Computed properties of Rb3Sc3TeSe5 (Cm)

This crystal was derived from RbScTe2 (R-3m; itself a constructed crystal) by replacing 83.3% of the Te by Se in an ordered pattern.

Our DFT code relaxed the cell in r2SCAN, with our DFT code's soft PAW datasets, plane waves to 500 eV, Gaussian smearing of 0.02 eV. That geometry also served for the hybrid HSE06 (our DFT code). A copy was also relaxed with PBEsol (our DFT code).

Computing times, on virtual CPUs of a shared AMD EPYC server
Method | k-points | One run
r2SCAN (our DFT code) | 4×4×3 | 94 s on 1 CPU
PBEsol (our DFT code) | 4×4×3 | 58 s on 1 CPU
r2SCAN+D3(BJ)-ATM (our DFT code) | 4×4×3 | 79 s on 2 CPUs
DD-r2SCANH (VASP) | 3×3×2 | not given
HSE06 (our DFT code) | 3×3×2 | 65 s on 2 CPUs
One run is the wall time to compute the 12-atom cell from scratch, at fixed geometry with those k-points, plus any analysis of its bands, orbitals and charges, which differs between methods. One run of DD-r2SCANH (VASP) leaves out the run for its permittivity.

Spin-orbit coupling is left out of the properties listed below, though the crystal holds Te.

Band gap (eV): r2SCAN gives 1.63, HSE06 gives 2.17, PBEsol gives 1.14
Formation energy (eV/atom): r2SCAN gives −1.789, PBEsol gives −1.540
Volume per atom (Å³): r2SCAN gives 28.70, PBEsol gives 27.63
Mean static permittivity: r2SCAN gives 13.9, PBEsol gives 15.6

In r2SCAN the gap is indirect; the valence edge is mainly Se p and Te p; the conduction edge is mainly Sc d.

At 0 K, r2SCAN finds no imaginary vibration at the zone centre. Its r2SCAN energy of mixing from RbScTe2 and RbScSe2 in the R-3m structure is +11 meV/atom.

data_Rb3Sc3TeSe5
_symmetry_space_group_name_H-M 'Cm'
_symmetry_Int_Tables_number 8
_cell_length_a 7.056
_cell_length_b 12.22
_cell_length_c 8.329
_cell_angle_alpha 90
_cell_angle_beta 106.44
_cell_angle_gamma 90
loop_
_atom_site_label
_atom_site_fract_x
_atom_site_fract_y
_atom_site_fract_z
Sc1 0.4901 0 0.5056
Sc2 0.0079 0.1727 0.5055
Rb1 0.0152 0 0.9959
Rb2 0.4898 0.1747 0.9941
Se1 0.2265 0 0.6865
Se2 0.2301 0.3364 0.6866
Se3 0.2732 0.167 0.3204
Te1 0.7663 0 0.2986